Relaxed structures: I4/mmm Ba2HfS4(001) on Fm-3m YN(100)

1 cell of Ba2HfS4(001) on 2 of YN(100), with [100] along [001]; the film is strained by −0.7% and −0.7% in the plane and +0.6% along its normal. The learned potential PET-MAD placed the film on the substrate, for up to three pairs of terminations. DFT then relaxed up to 6 Å on each side of the interface, with the rest of the substrate held and the rest of the film rigid, and the same atoms of each slab alone.

The interface (6 Ba, 3 Hf, 20 N, 12 S and 20 Y atoms), relaxed in r2SCAN+rVV10:
61
Lattice="3.4554 3.4554 0 -3.4554 3.4554 0 0 0 60.48" pbc="T T F"
N -0.005 3.452 7.404
N 3.451 3.452 7.404
Y -1.728 5.181 7.367
Y 1.728 5.181 7.367
N 1.723 1.727 9.731
Y -3.452 3.456 9.748
Y 0.003 3.456 9.748
N 1.723 5.182 9.731
N 0 0 12.201
Y -1.728 1.728 12.201
Y 1.728 1.728 12.201
N 0 3.455 12.201
Y 0 0 14.645
N -1.728 1.728 14.645
N 1.728 1.728 14.645
Y 0 3.455 14.645
N 0 0 17.088
Y -1.728 1.728 17.088
Y 1.728 1.728 17.088
N 0 3.455 17.088
Y 0 0 19.531
N -1.728 1.728 19.531
N 1.728 1.728 19.531
Y 0 3.455 19.531
N 0 0 21.975
Y -1.728 1.728 21.975
Y 1.728 1.728 21.975
N 0 3.455 21.975
Y 0 0 24.418
N -1.728 1.728 24.418
N 1.728 1.728 24.418
Y 0 3.455 24.418
Y 1.723 1.723 26.865
N 3.445 3.445 26.889
N 0.012 3.469 26.867
Y 1.726 5.181 26.86
N -1.672 1.785 29.141
Y -0.011 6.898 29.203
N 1.69 1.694 29.302
Y 0.003 3.459 29.318
S 0.822 4.305 32.186
Ba 1.083 1.107 32.534
S 2.689 2.716 34.739
Hf 0.932 4.414 34.741
S -0.804 2.677 34.764
Ba 0.908 0.935 37.009
S 0.905 4.388 37.318
S 0.906 0.931 40.097
Ba 0.907 4.39 40.405
Hf 0.906 0.935 42.665
S -0.821 2.662 42.664
S 2.633 2.663 42.664
Ba 0.908 4.39 44.923
S 0.905 0.933 45.232
S 0.906 4.387 48.011
Ba 0.907 0.935 48.32
S -0.821 2.66 50.569
S 2.633 2.658 50.569
Hf 0.908 4.389 50.612
Ba 0.911 0.931 52.728
S 0.905 4.383 53.139

The strained slab of I4/mmm Ba2HfS4(001) alone (6 Ba, 3 Hf and 12 S atoms), relaxed in r2SCAN+rVV10:
21
Lattice="3.4554 3.4554 0 -3.4554 3.4554 0 0 0 34.56" pbc="T T F"
S 0.912 4.4 6.794
Ba 0.914 0.947 7.184
Hf 0.912 4.401 9.327
S -0.815 2.673 9.367
S 2.641 2.674 9.367
Ba 0.913 0.947 11.625
S 0.911 4.401 11.933
S 0.911 0.944 14.713
Ba 0.912 4.403 15.021
Hf 0.912 0.947 17.281
S -0.816 2.674 17.28
S 2.639 2.676 17.28
Ba 0.913 4.403 19.539
S 0.911 0.945 19.848
S 0.911 4.399 22.627
Ba 0.912 0.947 22.936
S -0.815 2.673 25.185
S 2.638 2.67 25.185
Hf 0.913 4.401 25.228
Ba 0.916 0.944 27.344
S 0.91 4.396 27.755
